Relaxed structures from a DFT study of Se on N's site in AlN (P63mc)

They can include metastable forms and reference structures, such as a clean host or a free molecule. Learned potentials proposed many of the starting structures, and made any amorphous part.

A periodic cell (Al150N149Se, net moment 1 μB), relaxed in DD-r2SCAN (23.6% exact exchange):
300
Lattice="15.468 0 0 -7.734 13.3956 0 0 0 14.8518" pbc="T T T"
Al -0.004 1.785 0.001
Al 9.283 1.783 0.005
Al 12.374 1.786 0.004
Al -1.548 4.468 0.004
Al 10.831 4.464 0.005
Al -3.09 7.145 0.001
Al -4.639 9.824 -0.001
Al -3.094 12.5 -0.001
Al 0.001 12.498 0.001
Al 3.09 12.502 0.004
Al 6.185 12.505 0.001
N 4.641 4.415 1.807
N 3.046 7.171 1.782
N 6.231 7.168 1.807
N -0.002 1.785 1.89
N 3.092 1.775 1.884
N 6.19 1.776 1.889
N 9.281 1.785 1.895
N 12.373 1.786 1.894
N -1.544 4.47 1.896
N 1.553 4.454 1.866
N 7.729 4.467 1.894
N 10.828 4.464 1.895
N -3.089 7.146 1.89
N -0.008 7.15 1.864
N 9.29 7.146 1.889
N -4.642 9.826 1.888
N -1.565 9.833 1.865
N 1.538 9.826 1.864
N 4.653 9.823 1.866
N 7.742 9.83 1.884
N -6.187 12.502 1.886
N -3.097 12.502 1.888
N 0 12.496 1.89
N 3.09 12.497 1.896
N 6.186 12.504 1.89
Al 4.632 6.256 2.014
Al 1.536 6.247 2.445
Al -0.018 8.94 2.448
Al 3.091 8.941 2.445
Al 1.541 0.889 2.469
Al 4.639 0.887 2.472
Al 7.74 0.882 2.474
Al 10.828 0.888 2.479
Al 13.919 0.894 2.476
Al 0.003 3.574 2.476
Al 3.091 3.56 2.46
Al 6.185 3.561 2.464
Al 9.283 3.571 2.479
Al 12.379 3.573 2.479
Al -1.536 6.261 2.491
Al 7.742 6.257 2.464
Al 10.84 6.251 2.474
Al -3.094 8.933 2.472
Al 6.196 8.938 2.46
Al 9.285 8.934 2.472
Al -4.641 11.61 2.472
Al -1.55 11.608 2.472
Al 1.543 11.594 2.491
Al 4.64 11.606 2.476
Al 7.734 11.615 2.469
N 1.47 6.188 4.307
Se 4.55 6.303 4.334
N -0.079 8.976 4.311
N 3.11 9.028 4.307
N 1.53 0.875 4.361
N 4.639 0.885 4.37
N 7.751 0.871 4.364
N 10.829 0.887 4.369
N 13.917 0.895 4.366
N 3.071 3.497 4.363
N 6.214 3.513 4.367
N -0.005 3.558 4.367
N 9.283 3.57 4.371
N 12.379 3.573 4.369
N 10.855 6.247 4.364
N -1.537 6.269 4.38
N 7.798 6.257 4.367
N -3.112 8.934 4.364
N 9.286 8.935 4.37
N 6.24 8.987 4.362
N -4.645 11.612 4.366
N -1.56 11.623 4.364
N 1.536 11.592 4.38
N 4.65 11.62 4.367
N 7.74 11.632 4.361
Al 12.374 1.786 4.95
Al -1.538 4.48 4.949
Al 1.541 4.454 4.946
Al -1.575 9.839 4.943
Al 4.646 9.834 4.946
Al 3.084 12.487 4.949
Al 3.066 1.73 4.954
Al 6.215 1.73 4.952
Al -0.009 1.782 4.95
Al 9.287 1.779 4.95
Al 7.74 4.461 4.959
Al 10.836 4.463 4.95
Al -3.075 7.15 4.953
Al 9.342 7.147 4.952
Al 0.026 7.207 4.981
Al -4.639 9.829 4.953
Al 1.505 9.769 4.981
Al 7.768 9.874 4.954
Al -6.188 12.502 4.952
Al -3.098 12.497 4.953
Al 0.004 12.483 4.953
Al 6.186 12.511 4.95
Al 4.637 4.159 5.067
Al 6.451 7.3 5.067
Al 2.629 7.412 5.13
N -0.001 1.784 6.843
N 3.089 1.778 6.847
N 6.189 1.779 6.845
N 9.28 1.786 6.843
N 12.374 1.786 6.841
N -1.552 4.461 6.844
N 1.548 4.467 6.85
N 10.827 4.465 6.843
N -3.103 7.147 6.846
N 9.287 7.145 6.845
N -4.642 9.826 6.844
N -1.552 9.826 6.84
N 4.639 9.821 6.85
N 7.738 9.831 6.847
N -6.187 12.502 6.843
N -3.097 12.501 6.844
N -0.007 12.508 6.846
N 3.094 12.508 6.844
N 6.188 12.504 6.843
N 4.645 4.417 6.902
N 7.732 4.466 6.853
N -0.036 7.134 6.895
N 6.231 7.164 6.903
N 1.537 9.859 6.895
N 3.077 7.153 6.95
Al 1.539 0.888 7.432
Al 4.639 0.887 7.431
Al 7.738 0.889 7.431
Al 10.83 0.894 7.425
Al 13.918 0.894 7.426
Al -0.007 3.572 7.423
Al 9.287 3.568 7.427
Al 12.374 3.569 7.425
Al -1.568 6.244 7.439
Al 4.644 6.249 7.426
Al 10.833 6.249 7.431
Al -3.093 8.931 7.427
Al -0.001 8.931 7.435
Al 9.285 8.933 7.431
Al -4.641 11.61 7.429
Al -1.547 11.608 7.427
Al 1.543 11.631 7.439
Al 4.637 11.614 7.423
Al 7.734 11.618 7.432
Al 3.07 3.557 7.464
Al 6.208 3.551 7.467
Al 7.762 6.242 7.467
Al 1.518 6.251 7.472
Al 3.079 8.955 7.472
Al 6.188 8.958 7.464
N 1.543 0.891 9.319
N 4.64 0.892 9.319
N 7.735 0.895 9.32
N 10.828 0.897 9.317
N 13.919 0.894 9.317
N -0.006 3.568 9.316
N 3.088 3.566 9.343
N 6.195 3.565 9.344
N 9.284 3.57 9.318
N 12.371 3.569 9.317
N -1.562 6.244 9.33
N 4.651 6.245 9.326
N 7.744 6.247 9.344
N 10.825 6.249 9.32
N -3.097 8.93 9.319
N -0.008 8.934 9.328
N 6.189 8.938 9.343
N 9.281 8.93 9.319
N -4.643 11.61 9.318
N -1.549 11.612 9.319
N 1.545 11.626 9.33
N 4.64 11.616 9.316
N 7.733 11.613 9.319
N 1.536 6.244 9.354
N 3.094 8.943 9.354
Al -0.004 1.785 9.902
Al 3.091 1.775 9.907
Al 6.188 1.775 9.91
Al 9.283 1.784 9.904
Al 12.373 1.786 9.903
Al -1.553 4.461 9.904
Al 1.534 4.457 9.912
Al 4.642 4.463 9.91
Al 7.745 4.458 9.915
Al 10.83 4.463 9.905
Al -3.099 7.145 9.906
Al -0.017 7.147 9.901
Al 3.095 7.143 9.897
Al 6.19 7.143 9.91
Al 9.29 7.148 9.91
Al -4.64 9.825 9.902
Al -1.552 9.826 9.903
Al 1.536 9.836 9.901
Al 4.64 9.838 9.912
Al 7.742 9.83 9.907
Al -6.188 12.502 9.904
Al -3.095 12.5 9.902
Al -0.003 12.506 9.906
Al 3.094 12.509 9.904
Al 6.186 12.506 9.902
N -0.002 1.783 11.791
N 3.093 1.775 11.791
N 6.187 1.777 11.794
N 9.281 1.785 11.795
N 12.373 1.786 11.794
N -1.551 4.461 11.793
N 1.537 4.455 11.791
N 4.642 4.463 11.807
N 7.743 4.46 11.795
N 10.828 4.464 11.795
N -3.098 7.146 11.793
N -0.012 7.148 11.787
N 3.097 7.142 11.8
N 6.189 7.143 11.807
N 9.288 7.148 11.794
N -4.642 9.825 11.791
N -1.554 9.827 11.791
N 1.537 9.831 11.787
N 4.644 9.836 11.791
N 7.742 9.829 11.791
N -6.188 12.502 11.792
N -3.096 12.502 11.791
N -0.004 12.505 11.793
N 3.095 12.507 11.793
N 6.188 12.505 11.791
Al 1.531 6.247 12.349
Al 3.089 8.945 12.349
Al 1.542 0.89 12.376
Al 4.639 0.888 12.378
Al 7.736 0.89 12.381
Al 10.828 0.893 12.382
Al 13.919 0.894 12.378
Al -0.009 3.567 12.378
Al 3.083 3.561 12.358
Al 6.198 3.561 12.364
Al 9.287 3.568 12.383
Al 12.374 3.571 12.382
Al -1.553 6.249 12.372
Al 7.748 6.246 12.364
Al 10.831 6.25 12.381
Al 4.64 6.251 12.382
Al -3.097 8.93 12.374
Al -0.006 8.933 12.367
Al 6.191 8.945 12.358
Al 9.285 8.933 12.378
Al -4.641 11.609 12.376
Al -1.549 11.611 12.374
Al 1.545 11.615 12.372
Al 4.64 11.619 12.378
Al 7.734 11.614 12.376
N 3.08 3.554 14.238
N 6.206 3.556 14.247
N 1.524 6.241 14.23
N 7.757 6.242 14.247
N 3.091 8.954 14.23
N 6.195 8.951 14.239
N 1.541 0.89 14.265
N 4.64 0.891 14.266
N 7.738 0.889 14.27
N 10.828 0.893 14.272
N 13.919 0.894 14.268
N -0.008 3.568 14.265
N 9.285 3.569 14.273
N 12.374 3.571 14.272
N -1.554 6.248 14.259
N 4.643 6.249 14.308
N 10.832 6.248 14.27
N -3.099 8.929 14.261
N -0.006 8.933 14.253
N 9.282 8.931 14.266
N -4.641 11.609 14.265
N -1.548 11.614 14.261
N 1.546 11.617 14.259
N 4.64 11.618 14.265
N 7.733 11.615 14.265
Al 3.088 1.775 14.846
Al 6.192 1.774 14.85
Al 4.64 4.407 14.781
Al 1.541 4.459 14.831
Al 7.739 4.461 14.848
Al -0.012 7.146 14.835
Al 9.293 7.145 14.85
Al 3.041 7.174 14.767
Al 6.237 7.173 14.781
Al -1.554 9.827 14.838
Al 1.539 9.832 14.835
Al 4.642 9.83 14.831
Al 7.74 9.833 14.846
Al -6.187 12.502 14.849

A periodic cell (Al150N149Se, charge +1), relaxed in r2SCAN:
300
Lattice="15.5355 0 0 -7.7677 13.4541 0 0 0 14.9367" pbc="T T T"
Al -0.004 1.792 0.001
Al 9.323 1.792 0.001
Al 12.427 1.794 0
Al -1.558 4.483 0.001
Al 10.877 4.483 0.001
Al -4.659 9.868 0
Al -1.558 9.868 0
Al -3.108 12.554 0
Al 3.105 12.561 0.001
Al 6.213 12.561 0.001
N 4.659 4.426 1.809
N 3.055 7.205 1.809
N 6.264 7.205 1.809
N -0.002 1.795 1.901
N 3.103 1.784 1.896
N 6.215 1.784 1.896
N 9.32 1.795 1.901
N 12.427 1.794 1.899
N -1.554 4.484 1.901
N 1.559 4.489 1.902
N 7.76 4.489 1.902
N 10.873 4.484 1.901
N -3.108 7.178 1.896
N -0.011 7.178 1.896
N 9.33 7.178 1.896
N -4.66 9.868 1.9
N -1.557 9.868 1.9
N 1.545 9.874 1.896
N 4.659 9.859 1.902
N 7.774 9.874 1.896
N -6.213 12.556 1.896
N -3.108 12.554 1.9
N -0.004 12.556 1.896
N 3.107 12.557 1.901
N 6.212 12.557 1.901
Al 4.659 6.279 1.96
Al 1.547 0.891 2.484
Al 4.659 0.891 2.485
Al 7.771 0.891 2.483
Al 10.875 0.898 2.489
Al 13.979 0.898 2.489
Al -0.002 3.588 2.49
Al 3.106 3.574 2.475
Al 6.212 3.574 2.475
Al 9.32 3.588 2.49
Al 12.427 3.586 2.489
Al -1.562 6.277 2.483
Al 1.541 6.286 2.475
Al 7.778 6.286 2.475
Al 10.881 6.277 2.483
Al -3.108 8.97 2.487
Al -0.007 8.973 2.485
Al 3.094 8.976 2.475
Al 6.225 8.976 2.475
Al 9.326 8.973 2.485
Al -4.662 11.66 2.487
Al -1.555 11.66 2.487
Al 1.55 11.667 2.483
Al 4.659 11.661 2.49
Al 7.769 11.667 2.483
Se 4.659 6.279 4.301
N 1.535 0.88 4.384
N 4.659 0.888 4.393
N 7.784 0.88 4.384
N 10.877 0.899 4.389
N 13.977 0.899 4.389
N 3.076 3.523 4.389
N 6.242 3.523 4.389
N -0.002 3.588 4.392
N 9.321 3.587 4.392
N 12.427 3.584 4.389
N -1.578 6.272 4.384
N 1.481 6.286 4.389
N 7.838 6.286 4.389
N 10.897 6.272 4.384
N -3.108 8.969 4.389
N -0.009 8.974 4.393
N 3.064 9.028 4.389
N 6.255 9.028 4.389
N 9.328 8.974 4.393
N -4.662 11.661 4.389
N -1.555 11.661 4.389
N 1.546 11.684 4.384
N 4.659 11.661 4.392
N 7.772 11.684 4.384
Al 3.076 1.736 4.982
Al 6.242 1.736 4.982
Al -0.008 1.792 4.978
Al 9.326 1.792 4.978
Al 12.427 1.794 4.979
Al -1.56 4.481 4.978
Al 1.545 4.481 4.988
Al 7.774 4.481 4.988
Al 10.879 4.481 4.978
Al -3.108 7.177 4.981
Al -0.066 7.179 4.982
Al 9.385 7.179 4.982
Al -4.653 9.871 4.981
Al -1.564 9.871 4.981
Al 1.517 9.921 4.982
Al 4.659 9.875 4.988
Al 7.802 9.921 4.982
Al -3.108 12.547 4.981
Al -6.214 12.557 4.981
Al -0.003 12.557 4.981
Al 3.107 12.564 4.978
Al 6.212 12.564 4.978
Al 4.659 4.149 5.107
Al 2.815 7.344 5.107
Al 6.504 7.344 5.107
N -0.001 1.793 6.878
N 3.103 1.787 6.883
N 6.216 1.787 6.883
N 9.32 1.793 6.878
N 12.427 1.794 6.879
N 4.659 4.442 6.941
N -1.556 4.486 6.878
N 1.555 4.487 6.89
N 7.763 4.487 6.89
N 10.874 4.486 6.878
N -3.108 7.178 6.88
N -0.009 7.177 6.883
N 3.069 7.197 6.941
N 6.25 7.197 6.941
N 9.328 7.177 6.884
N -4.66 9.868 6.88
N -1.557 9.868 6.88
N 1.548 9.873 6.883
N 4.659 9.863 6.891
N 7.771 9.873 6.883
N -6.214 12.556 6.88
N -3.108 12.555 6.88
N -0.003 12.556 6.88
N 3.105 12.558 6.878
N 6.214 12.558 6.878
Al 1.546 0.891 7.475
Al 4.659 0.889 7.474
Al 7.773 0.891 7.475
Al 10.875 0.898 7.47
Al 13.979 0.898 7.47
Al -0.009 3.584 7.47
Al 3.083 3.568 7.513
Al 6.236 3.568 7.513
Al 9.327 3.584 7.47
Al 12.427 3.586 7.47
Al -1.563 6.276 7.475
Al 1.523 6.269 7.513
Al 4.659 6.279 7.467
Al 7.795 6.269 7.513
Al 10.882 6.276 7.475
Al -3.108 8.97 7.472
Al -0.008 8.973 7.474
Al 3.1 8.999 7.513
Al 6.219 8.999 7.513
Al 9.327 8.973 7.474
Al -4.661 11.66 7.472
Al -1.556 11.66 7.472
Al 1.55 11.669 7.475
Al 4.659 11.669 7.47
Al 7.768 11.669 7.475
N 1.55 0.896 9.371
N 4.659 0.895 9.37
N 7.769 0.896 9.371
N 10.874 0.897 9.368
N 13.98 0.897 9.368
N -0.005 3.586 9.368
N 3.1 3.583 9.397
N 6.219 3.583 9.397
N 9.324 3.586 9.368
N 12.427 3.587 9.368
N -1.557 6.277 9.371
N 1.545 6.276 9.397
N 4.659 6.279 9.369
N 7.773 6.276 9.397
N 10.876 6.277 9.371
N -3.108 8.969 9.37
N -0.003 8.971 9.37
N 3.105 8.977 9.397
N 6.214 8.977 9.397
N 9.322 8.971 9.37
N -4.662 11.66 9.37
N -1.555 11.66 9.37
N 1.552 11.663 9.371
N 4.659 11.665 9.368
N 7.766 11.663 9.371
Al -0.004 1.792 9.961
Al 3.104 1.782 9.967
Al 6.214 1.782 9.967
Al 9.323 1.792 9.961
Al 12.427 1.794 9.959
Al -1.558 4.483 9.961
Al 1.54 4.478 9.971
Al 4.659 4.485 9.97
Al 7.779 4.478 9.971
Al 10.876 4.483 9.961
Al -3.108 7.177 9.962
Al -0.013 7.18 9.967
Al 3.106 7.176 9.97
Al 6.213 7.176 9.97
Al 9.331 7.18 9.967
Al -4.659 9.868 9.961
Al -1.558 9.868 9.961
Al 1.542 9.874 9.967
Al 4.659 9.881 9.971
Al 7.776 9.874 9.967
Al -6.215 12.557 9.962
Al -3.108 12.554 9.961
Al -0.002 12.557 9.962
Al 3.106 12.561 9.961
Al 6.213 12.561 9.961
N -0.002 1.793 11.859
N 3.105 1.784 11.859
N 6.213 1.784 11.859
N 9.321 1.793 11.859
N 12.427 1.794 11.858
N -1.556 4.484 11.859
N 1.543 4.48 11.859
N 4.659 4.488 11.878
N 7.776 4.48 11.859
N 10.875 4.484 11.859
N -3.108 7.177 11.859
N -0.01 7.18 11.859
N 3.108 7.174 11.878
N 6.21 7.174 11.878
N 9.329 7.18 11.859
N -4.66 9.868 11.858
N -1.557 9.868 11.858
N 1.544 9.872 11.859
N 4.659 9.877 11.859
N 7.775 9.872 11.859
N -6.215 12.557 11.859
N -3.108 12.555 11.858
N -0.002 12.557 11.859
N 3.105 12.559 11.859
N 6.213 12.559 11.859
Al 1.549 0.894 12.449
Al 4.659 0.891 12.449
Al 7.77 0.894 12.449
Al 10.875 0.898 12.449
Al 13.979 0.898 12.449
Al 3.092 3.576 12.432
Al 6.226 3.576 12.432
Al 12.427 3.586 12.449
Al -1.56 6.277 12.449
Al 1.536 6.273 12.432
Al 7.783 6.273 12.432
Al 10.878 6.277 12.449
Al -3.108 8.97 12.448
Al -0.007 8.973 12.449
Al 3.102 8.987 12.432
Al 6.216 8.987 12.432
Al 9.325 8.973 12.449
Al -4.661 11.66 12.448
Al -1.556 11.66 12.448
Al 1.551 11.665 12.449
Al 7.768 11.665 12.449
Al -0.009 3.584 12.452
Al 9.327 3.584 12.452
Al 4.659 6.279 12.466
Al 4.659 11.669 12.452
N 1.547 0.894 14.347
N 4.659 0.895 14.348
N 7.771 0.893 14.347
N 10.875 0.898 14.348
N 13.979 0.898 14.348
N 3.085 3.57 14.323
N 6.233 3.57 14.323
N 12.427 3.587 14.348
N -1.561 6.276 14.347
N 1.527 6.27 14.323
N 7.792 6.27 14.323
N 10.879 6.276 14.347
N -3.108 8.97 14.347
N -0.003 8.971 14.348
N 3.101 8.996 14.323
N 6.218 8.996 14.323
N 9.322 8.971 14.347
N -4.662 11.66 14.347
N -1.555 11.66 14.347
N 1.552 11.667 14.347
N 7.767 11.667 14.347
N -0.006 3.585 14.351
N 9.324 3.585 14.351
N 4.659 6.279 14.415
N 4.659 11.665 14.351
Al 3.1 1.781 14.932
Al 6.219 1.781 14.932
Al 4.659 4.413 14.861
Al 1.546 4.481 14.93
Al 7.773 4.481 14.93
Al -3.108 7.177 14.935
Al -0.016 7.177 14.932
Al 3.044 7.211 14.861
Al 6.275 7.211 14.861
Al 9.334 7.177 14.932
Al 1.544 9.878 14.932
Al 4.659 9.874 14.93
Al 7.775 9.878 14.932
Al -6.214 12.557 14.935
Al -0.003 12.557 14.935

A periodic cell (Al150N149Se, net moment 1 μB), relaxed in r2SCAN:
300
Lattice="15.5355 0 0 -7.7677 13.4541 0 0 0 14.9367" pbc="T T T"
Al -0.004 1.793 0.002
Al 6.219 1.782 -0.001
Al 9.324 1.791 0.006
Al 12.428 1.794 0.005
Al -1.555 4.487 0.005
Al 10.878 4.483 0.006
Al -3.104 7.176 0.002
Al 9.333 7.176 -0.001
Al -4.659 9.867 0
Al -3.107 12.555 0
Al 0.001 12.553 0.002
Al 3.104 12.557 0.005
Al 6.213 12.56 0.002
N 4.661 4.434 1.818
N 3.059 7.203 1.794
N 6.258 7.199 1.818
N -0.002 1.793 1.9
N 3.105 1.783 1.894
N 6.217 1.784 1.899
N 9.322 1.793 1.905
N 12.427 1.794 1.904
N -1.551 4.49 1.906
N 1.56 4.473 1.876
N 7.763 4.487 1.904
N 10.875 4.484 1.905
N -3.102 7.177 1.9
N -0.008 7.181 1.875
N 9.331 7.177 1.899
N -4.662 9.868 1.898
N -1.571 9.876 1.876
N 1.545 9.87 1.875
N 4.674 9.866 1.876
N 7.776 9.873 1.894
N -6.214 12.556 1.895
N -3.11 12.556 1.898
N 0 12.551 1.9
N 3.104 12.552 1.906
N 6.213 12.558 1.9
Al 4.652 6.283 2.034
Al 1.548 0.893 2.484
Al 4.659 0.891 2.487
Al 7.773 0.886 2.488
Al 10.875 0.892 2.494
Al 13.98 0.897 2.491
Al 0.003 3.589 2.491
Al 3.104 3.576 2.474
Al 6.213 3.577 2.479
Al 9.323 3.586 2.494
Al 12.433 3.589 2.494
Al -1.544 6.288 2.505
Al 1.542 6.274 2.46
Al 7.776 6.285 2.479
Al 10.887 6.279 2.488
Al -3.107 8.972 2.487
Al -0.018 8.979 2.464
Al 3.105 8.981 2.46
Al 6.223 8.977 2.474
Al 9.326 8.973 2.487
Al 1.55 11.646 2.505
Al -4.662 11.66 2.488
Al -1.556 11.658 2.487
Al 4.66 11.657 2.491
Al 7.768 11.666 2.484
N 1.476 6.217 4.332
N -0.075 9.012 4.338
N 3.121 9.066 4.332
N 1.536 0.879 4.385
N 4.659 0.889 4.394
N 7.785 0.875 4.388
N 10.876 0.892 4.393
N 13.978 0.898 4.39
N 3.083 3.513 4.386
N 6.242 3.528 4.39
N -0.005 3.574 4.391
N 9.323 3.586 4.395
N 12.433 3.588 4.393
N -1.545 6.295 4.403
Se 4.571 6.33 4.361
N 7.833 6.284 4.39
N 10.902 6.274 4.388
N -3.125 8.973 4.388
N 6.267 9.027 4.386
N 9.327 8.974 4.394
N 1.543 11.644 4.403
N -4.665 11.662 4.39
N -1.566 11.673 4.388
N 4.669 11.671 4.391
N 7.774 11.683 4.385
Al 3.08 1.738 4.983
Al 6.242 1.738 4.982
Al -0.009 1.79 4.979
Al 9.327 1.787 4.979
Al 12.428 1.794 4.979
Al -1.546 4.499 4.978
Al 1.547 4.474 4.975
Al 7.774 4.481 4.988
Al 10.883 4.482 4.979
Al -3.09 7.18 4.982
Al 0.022 7.235 5.01
Al 9.383 7.179 4.982
Al 1.513 9.817 5.01
Al -4.658 9.871 4.982
Al -1.58 9.881 4.971
Al 4.666 9.877 4.975
Al 7.802 9.917 4.983
Al 0.004 12.539 4.982
Al 3.098 12.543 4.978
Al -6.215 12.557 4.981
Al -3.111 12.552 4.982
Al 6.212 12.566 4.979
Al 4.657 4.176 5.096
Al 6.479 7.332 5.096
Al 2.644 7.442 5.159
N -0.001 1.791 6.881
N 3.102 1.785 6.886
N 6.216 1.786 6.883
N 9.32 1.793 6.881
N 12.428 1.794 6.879
N 4.665 4.436 6.941
N -1.559 4.481 6.882
N 1.555 4.487 6.887
N 7.766 4.485 6.891
N 10.874 4.485 6.881
N -3.116 7.178 6.884
N -0.035 7.166 6.931
N 6.258 7.195 6.941
N 9.328 7.177 6.883
N -4.662 9.869 6.882
N -1.559 9.869 6.878
N 1.543 9.901 6.931
N 4.659 9.863 6.887
N 7.772 9.874 6.886
N -6.214 12.557 6.881
N -3.111 12.556 6.882
N -0.007 12.563 6.884
N 3.107 12.563 6.882
N 6.215 12.558 6.881
N 3.09 7.185 6.988
Al 1.546 0.892 7.475
Al 4.66 0.891 7.474
Al 7.771 0.892 7.474
Al 10.877 0.898 7.468
Al 13.979 0.898 7.47
Al -0.007 3.588 7.467
Al 3.083 3.572 7.507
Al 6.235 3.567 7.51
Al 9.328 3.583 7.471
Al 12.428 3.585 7.468
Al -1.574 6.271 7.483
Al 1.524 6.278 7.515
Al 4.664 6.276 7.469
Al 7.796 6.27 7.51
Al 10.88 6.277 7.474
Al -3.106 8.97 7.471
Al -0.002 8.97 7.479
Al 3.092 8.994 7.515
Al 6.215 8.997 7.507
Al 9.326 8.973 7.474
Al -4.662 11.66 7.472
Al -1.554 11.659 7.471
Al 1.549 11.681 7.483
Al 4.657 11.665 7.467
Al 7.768 11.668 7.475
N 1.55 0.895 9.372
N 4.66 0.896 9.371
N 7.768 0.899 9.372
N 10.875 0.9 9.369
N 13.98 0.898 9.369
N -0.006 3.584 9.368
N 3.101 3.582 9.395
N 6.222 3.581 9.396
N 9.324 3.585 9.37
N 12.425 3.585 9.369
N -1.569 6.271 9.383
N 1.542 6.271 9.405
N 4.671 6.272 9.378
N 7.777 6.274 9.396
N 10.873 6.276 9.372
N -3.111 8.969 9.371
N -0.007 8.973 9.38
N 3.107 8.982 9.405
N 6.216 8.977 9.395
N 9.322 8.969 9.371
N -4.663 11.661 9.371
N -1.556 11.662 9.371
N 1.552 11.676 9.383
N 4.66 11.667 9.368
N 7.767 11.663 9.372
Al -0.004 1.793 9.959
Al 3.105 1.783 9.964
Al 6.215 1.783 9.968
Al 9.323 1.792 9.962
Al 12.427 1.794 9.96
Al -1.56 4.48 9.962
Al 1.54 4.477 9.969
Al 4.662 4.482 9.967
Al 7.779 4.478 9.972
Al 10.877 4.483 9.962
Al -3.112 7.176 9.963
Al -0.017 7.178 9.959
Al 3.108 7.174 9.955
Al 6.217 7.175 9.967
Al 9.331 7.179 9.968
Al -4.66 9.868 9.96
Al -1.559 9.869 9.96
Al 1.543 9.879 9.959
Al 4.66 9.881 9.969
Al 7.775 9.873 9.964
Al -6.215 12.557 9.962
Al -3.108 12.555 9.96
Al -0.003 12.561 9.963
Al 3.107 12.564 9.962
Al 6.213 12.561 9.959
N -0.002 1.791 11.858
N 3.106 1.783 11.857
N 6.214 1.785 11.861
N 9.322 1.793 11.862
N 12.427 1.794 11.86
N -1.557 4.481 11.86
N 1.544 4.475 11.858
N 4.662 4.483 11.873
N 7.776 4.479 11.862
N 10.875 4.484 11.862
N -3.112 7.177 11.86
N -0.012 7.179 11.854
N 3.11 7.173 11.866
N 6.216 7.175 11.873
N 9.329 7.179 11.861
N -4.662 9.868 11.857
N -1.561 9.87 11.858
N 1.544 9.874 11.854
N 4.664 9.878 11.858
N 7.776 9.872 11.857
N -6.214 12.557 11.859
N -3.11 12.556 11.857
N -0.004 12.56 11.86
N 3.108 12.562 11.86
N 6.215 12.56 11.858
Al 1.549 0.894 12.448
Al 4.66 0.891 12.449
Al 13.98 0.897 12.45
Al -0.009 3.583 12.45
Al 3.096 3.576 12.43
Al 6.225 3.577 12.435
Al -1.56 6.277 12.444
Al 1.538 6.274 12.421
Al 7.782 6.274 12.435
Al -3.11 8.969 12.446
Al -0.006 8.972 12.439
Al 3.103 8.984 12.421
Al 6.218 8.983 12.43
Al 9.325 8.972 12.449
Al -4.661 11.66 12.447
Al -1.556 11.662 12.446
Al 1.552 11.666 12.444
Al 4.66 11.669 12.45
Al 7.768 11.664 12.448
Al 7.77 0.894 12.453
Al 10.876 0.897 12.453
Al 9.328 3.584 12.455
Al 12.428 3.586 12.453
Al 4.661 6.278 12.452
Al 10.878 6.277 12.453
N 1.548 0.894 14.346
N 4.66 0.895 14.347
N 13.98 0.898 14.348
N -0.008 3.583 14.345
N 3.093 3.57 14.319
N 6.233 3.572 14.328
N -1.561 6.275 14.34
N 1.531 6.268 14.311
N 7.79 6.27 14.328
N -3.112 8.968 14.342
N -0.005 8.972 14.335
N 3.104 8.993 14.311
N 6.222 8.989 14.319
N 9.322 8.97 14.347
N -4.661 11.66 14.346
N -1.555 11.665 14.342
N 1.552 11.668 14.34
N 4.66 11.669 14.345
N 7.767 11.665 14.346
N 7.772 0.893 14.351
N 10.875 0.897 14.352
N 9.326 3.585 14.354
N 12.428 3.586 14.352
N 4.663 6.277 14.386
N 10.88 6.276 14.35
Al 3.102 1.783 14.932
Al 4.66 4.428 14.867
Al 1.548 4.478 14.917
Al 7.773 4.481 14.933
Al -0.012 7.177 14.922
Al 3.055 7.205 14.854
Al 6.263 7.203 14.867
Al -1.56 9.87 14.924
Al 1.546 9.875 14.922
Al 4.663 9.873 14.917
Al 7.774 9.875 14.932
Al -6.214 12.557 14.935
